Relaxed structures: P63/mmc Sr(0001) on Pm-3m RuAl(110)

4 cells of Sr(0001) on 5 of RuAl(110), with [11-20] along [1-10]; the film is strained by +0.6% and −1.5% in the plane and +0.1% along its normal. The learned potential PET-MAD placed the film on the substrate, for up to three pairs of terminations. DFT then relaxed up to 6 Å on each side of the interface, with the rest of the substrate held and the rest of the film rigid, and the same atoms of each slab alone.

The interface (Al30Ru30Sr16), relaxed in r2SCAN+rVV10:
76
Lattice="0 4.2124 0 -14.8932 0 0 0 0 38.4" pbc="T T F"
Ru -14.89 2.103 7.325
Ru -11.911 2.103 7.325
Ru -8.933 2.103 7.325
Ru -5.954 2.103 7.325
Ru -2.975 2.103 7.325
Al -13.401 4.21 7.359
Al -10.422 4.21 7.359
Al -7.444 4.21 7.359
Al -4.465 4.21 7.359
Al -1.486 4.21 7.359
Al -13.402 2.102 9.397
Al -10.423 2.102 9.397
Al -7.445 2.102 9.397
Al -4.466 2.102 9.397
Al -1.487 2.102 9.397
Ru -14.891 4.208 9.431
Ru -11.913 4.208 9.431
Ru -8.934 4.208 9.431
Ru -5.955 4.208 9.431
Ru -2.977 4.208 9.431
Ru -14.892 2.105 11.501
Ru -11.913 2.105 11.501
Ru -8.934 2.105 11.501
Ru -5.956 2.105 11.501
Ru -2.977 2.105 11.501
Al -13.403 4.211 11.516
Al -10.424 4.211 11.516
Al -7.445 4.211 11.516
Al -4.467 4.211 11.516
Al -1.488 4.211 11.516
Ru -8.933 0 13.618
Ru -0.001 0 13.619
Al -13.4 2.106 13.601
Al -10.427 2.106 13.6
Al -7.447 2.105 13.598
Al -4.467 2.105 13.593
Al -1.487 2.105 13.598
Ru -11.914 4.212 13.619
Ru -5.954 4.211 13.621
Ru -2.979 4.211 13.621
Al -13.409 0.001 15.712
Al -10.419 0.001 15.71
Al -4.467 0.001 15.743
Ru -14.888 2.109 15.683
Ru -11.914 2.103 15.695
Ru -8.94 2.109 15.682
Ru -5.952 2.103 15.674
Ru -2.982 2.103 15.674
Al -7.443 4.208 15.725
Al -1.491 4.207 15.727
Al -7.434 2.077 17.699
Al -4.469 2.137 17.709
Al -1.503 2.076 17.701
Ru -14.865 0.013 17.848
Ru -8.963 0.011 17.844
Al -13.413 2.117 17.776
Al -10.414 2.116 17.776
Ru -11.912 4.199 17.806
Ru -5.988 4.203 17.864
Ru -2.949 4.201 17.864
Sr -4.454 0.647 20.484
Sr -11.915 0.812 20.489
Sr -8.184 3.24 20.506
Sr -0.738 3.236 20.506
Sr -14.327 0.963 24.138
Sr -6.881 0.97 24.138
Sr -10.612 3.025 24.131
Sr -3.153 3.004 24.139
Sr -11.905 0.936 27.638
Sr -4.459 0.936 27.638
Sr -8.182 3.042 27.638
Sr -0.736 3.042 27.638
Sr -14.343 0.938 31.09
Sr -6.896 0.938 31.09
Sr -10.619 3.045 31.09
Sr -3.173 3.045 31.09

The strained slab of P63/mmc Sr(0001) alone (Sr16), relaxed in r2SCAN+rVV10:
16
Lattice="0 4.2124 0 -14.8932 0 0 0 0 24" pbc="T T F"
Sr -11.898 0.951 6.787
Sr -4.45 0.953 6.784
Sr -8.175 3.061 6.786
Sr -0.727 3.059 6.786
Sr -14.341 0.941 10.242
Sr -6.889 0.941 10.24
Sr -10.612 3.046 10.24
Sr -3.171 3.047 10.24
Sr -11.96 0.938 13.764
Sr -4.514 0.938 13.764
Sr -8.237 3.045 13.764
Sr -0.79 3.045 13.764
Sr -14.398 0.941 17.215
Sr -6.951 0.941 17.215
Sr -10.674 3.047 17.215
Sr -3.228 3.047 17.215
